Relaxed surfaces of Fe2Co5Si (Pbam)

Miller indices refer to the conventional cell with roughly a = 4.9 Å, b = 9.5 Å, c = 3.8 Å. A slab's termination, or an adsorbate's site, needn't be the most stable one. Unless it was free, the lattice is the bulk crystal's, which may come from another functional.

A (201) slab with H2O added as an adsorbate (50 Co, 20 Fe, 2 H, 1 O and 10 Si atoms, net moment 136.2 μB), relaxed in r2SCAN with the first 42 atoms held:
83
Lattice="9.1074 0 0 0 9.4424 0 0 0 23.3789" pbc="T T F"
Co 7.503 1.102 5.987
Co 5.289 2.268 5.961
Co 0.735 2.454 5.961
Co 2.95 3.619 5.987
Fe 3.097 1.208 6.108
Fe 7.651 3.514 6.108
Si 0.869 4.823 6.344
Si 5.423 9.341 6.344
Co 0.906 0.076 6.4
Co 5.46 4.645 6.4
Co 7.869 5.834 6.701
Fe 3.327 5.882 6.668
Co 3.315 8.33 6.701
Fe 7.881 8.282 6.668
Co 5.686 6.994 6.854
Co 1.132 7.17 6.854
Co 1.889 2.273 7.92
Co 6.442 2.449 7.92
Fe 8.749 1.266 8.016
Fe 4.195 3.455 8.016
Co 4.291 1.05 8.129
Co 8.844 3.671 8.129
Co 6.714 0.025 8.404
Co 2.16 4.696 8.404
Si 6.73 4.743 8.415
Si 2.176 9.421 8.415
Co 4.608 5.778 8.662
Fe 0.113 5.968 8.73
Fe 4.666 8.196 8.73
Co 0.054 8.385 8.662
Co 2.474 7.108 8.862
Co 7.028 7.056 8.862
Co 7.693 2.317 9.971
Co 3.139 2.404 9.971
Co 0.965 1.064 10.102
Co 5.519 3.657 10.102
Fe 5.537 1.242 10.152
Fe 0.984 3.479 10.152
Co 3.454 0 10.439
Si 8.007 0 10.439
Si 3.454 4.721 10.439
Co 8.007 4.721 10.439
Fe 1.37 8.194 10.727
Co 1.385 5.782 10.777
Fe 5.94 5.969 10.752
Co 5.936 8.384 10.768
Co 3.768 7.035 10.897
Co 8.321 7.123 10.911
Co 4.432 2.33 12.019
Co 8.986 2.372 12.012
Fe 6.791 3.48 12.141
Co 6.858 1.06 12.228
Fe 2.24 1.236 12.15
Co 2.301 3.653 12.213
Si 4.727 0.021 12.467
Si 0.174 4.691 12.465
Co 4.747 4.745 12.473
Co 0.191 9.401 12.473
Co 2.611 8.382 12.749
Co 7.2 5.764 12.809
Fe 2.71 5.981 12.848
Fe 7.248 8.171 12.824
Co 5.011 7.172 12.943
Co 0.454 6.967 12.983
Co 5.781 2.245 14.025
Co 1.218 2.433 14.025
Co 3.59 1.099 14.181
Fe 8.14 1.119 14.236
Fe 3.585 3.543 14.212
Co 8.141 3.562 14.154
Si 1.479 0.081 14.541
Si 6.026 4.589 14.518
Co 1.47 4.776 14.454
Co 5.995 9.325 14.487
Fe 3.804 8.229 14.773
Co 8.502 8.297 14.846
Co 3.962 5.816 14.875
Fe 8.391 5.847 14.926
Co 6.172 6.966 14.889
Co 1.638 7.157 14.916
O 8.497 5.263 17.005
H 7.992 4.445 17.11
H 0.31 5.032 17.191

A (201) slab with H2O added as an adsorbate (50 Co, 20 Fe, 2 H, 1 O and 10 Si atoms, net moment 136.1 μB), relaxed in r2SCAN with the first 42 atoms held:
83
Lattice="9.1074 0 0 0 9.4424 0 0 0 23.3789" pbc="T T F"
Co 7.503 1.102 5.987
Co 5.289 2.268 5.961
Co 0.735 2.454 5.961
Co 2.95 3.619 5.987
Fe 3.097 1.208 6.108
Fe 7.651 3.514 6.108
Si 0.869 4.823 6.344
Si 5.423 9.341 6.344
Co 0.906 0.076 6.4
Co 5.46 4.645 6.4
Co 7.869 5.834 6.701
Fe 3.327 5.882 6.668
Co 3.315 8.33 6.701
Fe 7.881 8.282 6.668
Co 5.686 6.994 6.854
Co 1.132 7.17 6.854
Co 1.889 2.273 7.92
Co 6.442 2.449 7.92
Fe 8.749 1.266 8.016
Fe 4.195 3.455 8.016
Co 4.291 1.05 8.129
Co 8.844 3.671 8.129
Co 6.714 0.025 8.404
Co 2.16 4.696 8.404
Si 6.73 4.743 8.415
Si 2.176 9.421 8.415
Co 4.608 5.778 8.662
Fe 0.113 5.968 8.73
Fe 4.666 8.196 8.73
Co 0.054 8.385 8.662
Co 2.474 7.108 8.862
Co 7.028 7.056 8.862
Co 7.693 2.317 9.971
Co 3.139 2.404 9.971
Co 0.965 1.064 10.102
Co 5.519 3.657 10.102
Fe 5.537 1.242 10.152
Fe 0.984 3.479 10.152
Co 3.454 0 10.439
Si 8.007 0 10.439
Si 3.454 4.721 10.439
Co 8.007 4.721 10.439
Fe 5.925 5.961 10.723
Fe 1.369 8.204 10.724
Co 1.39 5.791 10.787
Co 5.938 8.379 10.768
Co 3.768 7.036 10.907
Co 8.333 7.122 10.922
Co 4.431 2.327 12.019
Co 8.988 2.382 12.013
Fe 6.797 3.473 12.147
Co 6.849 1.058 12.216
Fe 2.241 1.238 12.154
Co 2.301 3.658 12.212
Si 4.725 0.017 12.464
Si 0.182 4.706 12.461
Co 4.752 4.736 12.474
Co 0.185 9.416 12.463
Co 7.178 5.77 12.746
Fe 7.251 8.181 12.835
Co 2.609 8.369 12.755
Fe 2.72 5.978 12.88
Co 5.027 7.157 12.945
Co 0.49 7.01 13.023
Co 5.771 2.266 14.023
Co 1.211 2.421 14.026
Co 3.574 1.082 14.187
Fe 8.117 1.147 14.214
Fe 3.586 3.536 14.208
Co 8.162 3.594 14.172
Si 1.449 0.051 14.512
Si 6.062 4.602 14.537
Co 1.462 4.756 14.457
Co 5.987 9.348 14.48
Fe 8.372 5.907 14.757
Fe 3.825 8.211 14.754
Co 8.466 8.326 14.842
Co 4 5.797 14.877
Co 6.185 6.985 14.912
Co 1.68 7.106 15.064
O 1.575 7.006 17.218
H 0.63 7.039 17.418
H 1.869 6.123 17.475

A (201) slab with NH3 added as an adsorbate (50 Co, 20 Fe, 3 H, 1 N and 10 Si atoms, net moment 136.4 μB), relaxed in r2SCAN with the first 42 atoms held:
84
Lattice="9.1074 0 0 0 9.4424 0 0 0 23.3789" pbc="T T F"
Co 7.503 1.102 5.987
Co 5.289 2.268 5.961
Co 0.735 2.454 5.961
Co 2.95 3.619 5.987
Fe 3.097 1.208 6.108
Fe 7.651 3.514 6.108
Si 0.869 4.823 6.344
Si 5.423 9.341 6.344
Co 0.906 0.076 6.4
Co 5.46 4.645 6.4
Co 7.869 5.834 6.701
Fe 3.327 5.882 6.668
Co 3.315 8.33 6.701
Fe 7.881 8.282 6.668
Co 5.686 6.994 6.854
Co 1.132 7.17 6.854
Co 1.889 2.273 7.92
Co 6.442 2.449 7.92
Fe 8.749 1.266 8.016
Fe 4.195 3.455 8.016
Co 4.291 1.05 8.129
Co 8.844 3.671 8.129
Co 6.714 0.025 8.404
Co 2.16 4.696 8.404
Si 6.73 4.743 8.415
Si 2.176 9.421 8.415
Co 4.608 5.778 8.662
Fe 0.113 5.968 8.73
Fe 4.666 8.196 8.73
Co 0.054 8.385 8.662
Co 2.474 7.108 8.862
Co 7.028 7.056 8.862
Co 7.693 2.317 9.971
Co 3.139 2.404 9.971
Co 0.965 1.064 10.102
Co 5.519 3.657 10.102
Fe 5.537 1.242 10.152
Fe 0.984 3.479 10.152
Co 3.454 0 10.439
Si 8.007 0 10.439
Si 3.454 4.721 10.439
Co 8.007 4.721 10.439
Fe 1.369 8.194 10.723
Co 1.385 5.781 10.781
Fe 5.945 5.971 10.759
Co 5.931 8.387 10.763
Co 3.768 7.033 10.897
Co 8.321 7.121 10.914
Co 4.431 2.328 12.02
Co 8.985 2.369 12.01
Fe 6.79 3.486 12.138
Co 6.858 1.066 12.232
Fe 2.239 1.231 12.15
Co 2.299 3.648 12.213
Si 4.723 0.022 12.47
Si 0.173 4.691 12.472
Co 4.748 4.745 12.471
Co 0.188 9.399 12.468
Co 2.606 8.374 12.744
Co 7.211 5.767 12.83
Fe 7.232 8.179 12.797
Fe 2.709 5.972 12.852
Co 5.008 7.172 12.937
Co 0.458 6.966 12.991
Co 5.777 2.233 14.024
Co 1.215 2.415 14.024
Co 3.573 1.088 14.185
Fe 8.138 1.093 14.246
Fe 3.59 3.536 14.21
Co 8.136 3.537 14.153
Si 1.459 0.052 14.543
Si 6.023 4.578 14.514
Co 1.473 4.752 14.458
Co 5.987 9.307 14.493
Fe 3.795 8.22 14.772
Co 8.477 8.258 14.814
Co 3.971 5.811 14.874
Co 6.177 6.963 14.885
Co 1.646 7.133 14.925
Fe 8.404 5.801 14.974
N 8.495 5.331 17.05
H 0.239 4.821 17.263
H 7.706 4.755 17.322
H 8.486 6.175 17.613

A (201) slab with NH3 added as an adsorbate (50 Co, 20 Fe, 3 H, 1 N and 10 Si atoms, net moment 136.1 μB), relaxed in r2SCAN with the first 42 atoms held:
84
Lattice="9.1074 0 0 0 9.4424 0 0 0 23.3789" pbc="T T F"
Co 7.503 1.102 5.987
Co 5.289 2.268 5.961
Co 0.735 2.454 5.961
Co 2.95 3.619 5.987
Fe 3.097 1.208 6.108
Fe 7.651 3.514 6.108
Si 0.869 4.823 6.344
Si 5.423 9.341 6.344
Co 0.906 0.076 6.4
Co 5.46 4.645 6.4
Co 7.869 5.834 6.701
Fe 3.327 5.882 6.668
Co 3.315 8.33 6.701
Fe 7.881 8.282 6.668
Co 5.686 6.994 6.854
Co 1.132 7.17 6.854
Co 1.889 2.273 7.92
Co 6.442 2.449 7.92
Fe 8.749 1.266 8.016
Fe 4.195 3.455 8.016
Co 4.291 1.05 8.129
Co 8.844 3.671 8.129
Co 6.714 0.025 8.404
Co 2.16 4.696 8.404
Si 6.73 4.743 8.415
Si 2.176 9.421 8.415
Co 4.608 5.778 8.662
Fe 0.113 5.968 8.73
Fe 4.666 8.196 8.73
Co 0.054 8.385 8.662
Co 2.474 7.108 8.862
Co 7.028 7.056 8.862
Co 7.693 2.317 9.971
Co 3.139 2.404 9.971
Co 0.965 1.064 10.102
Co 5.519 3.657 10.102
Fe 5.537 1.242 10.152
Fe 0.984 3.479 10.152
Co 3.454 0 10.439
Si 8.007 0 10.439
Si 3.454 4.721 10.439
Co 8.007 4.721 10.439
Fe 5.926 5.962 10.724
Fe 1.368 8.203 10.722
Co 1.389 5.79 10.788
Co 5.936 8.381 10.767
Co 3.767 7.035 10.905
Co 8.332 7.123 10.922
Co 4.431 2.328 12.02
Co 8.989 2.381 12.013
Fe 6.797 3.476 12.146
Co 6.85 1.061 12.218
Fe 2.241 1.238 12.153
Co 2.301 3.657 12.213
Si 4.724 0.018 12.464
Si 0.184 4.707 12.465
Co 4.753 4.736 12.475
Co 0.184 9.415 12.461
Co 7.18 5.772 12.751
Fe 7.245 8.185 12.826
Co 2.606 8.365 12.754
Fe 2.718 5.976 12.876
Co 5.027 7.156 12.938
Co 0.489 7.011 13.027
Co 5.772 2.266 14.02
Co 1.213 2.425 14.025
Co 3.577 1.082 14.188
Fe 8.119 1.142 14.218
Fe 3.589 3.537 14.209
Co 8.161 3.59 14.173
Si 1.452 0.051 14.505
Si 6.062 4.601 14.54
Co 1.466 4.764 14.464
Co 5.983 9.34 14.487
Fe 3.823 8.215 14.746
Fe 8.377 5.895 14.761
Co 8.469 8.319 14.826
Co 4.005 5.803 14.876
Co 6.183 6.989 14.905
Co 1.685 7.109 15.086
N 1.601 7.059 17.181
H 0.654 6.92 17.514
H 2.177 6.313 17.555
H 1.939 7.934 17.564

A (201) slab (50 Co, 20 Fe and 10 Si atoms, net moment 136.1 μB), relaxed in r2SCAN with the first 42 atoms held:
80
Lattice="9.1074 0 0 0 9.4424 0 0 0 23.3789" pbc="T T F"
Co 7.503 1.102 5.987
Co 5.289 2.268 5.961
Co 0.735 2.454 5.961
Co 2.95 3.619 5.987
Fe 3.097 1.208 6.108
Fe 7.651 3.514 6.108
Si 0.869 4.823 6.344
Si 5.423 9.341 6.344
Co 0.906 0.076 6.4
Co 5.46 4.645 6.4
Co 7.869 5.834 6.701
Fe 3.327 5.882 6.668
Co 3.315 8.33 6.701
Fe 7.881 8.282 6.668
Co 5.686 6.994 6.854
Co 1.132 7.17 6.854
Co 1.889 2.273 7.92
Co 6.442 2.449 7.92
Fe 8.749 1.266 8.016
Fe 4.195 3.455 8.016
Co 4.291 1.05 8.129
Co 8.844 3.671 8.129
Co 6.714 0.025 8.404
Co 2.16 4.696 8.404
Si 6.73 4.743 8.415
Si 2.176 9.421 8.415
Co 4.608 5.778 8.662
Fe 0.113 5.968 8.73
Fe 4.666 8.196 8.73
Co 0.054 8.385 8.662
Co 2.474 7.108 8.862
Co 7.028 7.056 8.862
Co 7.693 2.317 9.971
Co 3.139 2.404 9.971
Co 0.965 1.064 10.102
Co 5.519 3.657 10.102
Fe 5.537 1.242 10.152
Fe 0.984 3.479 10.152
Co 3.454 0 10.439
Si 8.007 0 10.439
Si 3.454 4.721 10.439
Co 8.007 4.721 10.439
Fe 5.924 5.964 10.728
Fe 1.37 8.2 10.728
Co 1.388 5.784 10.777
Co 5.942 8.38 10.778
Co 3.768 7.039 10.906
Co 8.321 7.126 10.906
Co 4.433 2.338 12.016
Co 8.986 2.387 12.016
Fe 2.241 1.247 12.15
Co 6.853 1.058 12.217
Fe 6.796 3.476 12.151
Co 2.302 3.664 12.219
Si 4.73 0.025 12.464
Si 0.179 4.699 12.464
Co 4.748 4.748 12.478
Co 0.194 9.418 12.477
Co 7.172 5.773 12.752
Co 2.618 8.394 12.752
Fe 2.712 5.989 12.861
Fe 7.268 8.177 12.864
Co 0.464 6.996 12.957
Co 5.017 7.172 12.956
Co 5.778 2.277 14.024
Co 1.217 2.452 14.025
Co 3.597 1.116 14.176
Fe 8.13 1.163 14.211
Fe 3.583 3.563 14.217
Co 8.15 3.615 14.18
Si 1.489 0.107 14.539
Si 6.04 4.621 14.54
Co 1.449 4.8 14.478
Co 5.997 9.363 14.481
Fe 8.367 5.933 14.772
Fe 3.81 8.241 14.774
Co 3.96 5.826 14.891
Co 6.171 6.993 14.914
Co 1.621 7.178 14.916
Co 8.517 8.344 14.893
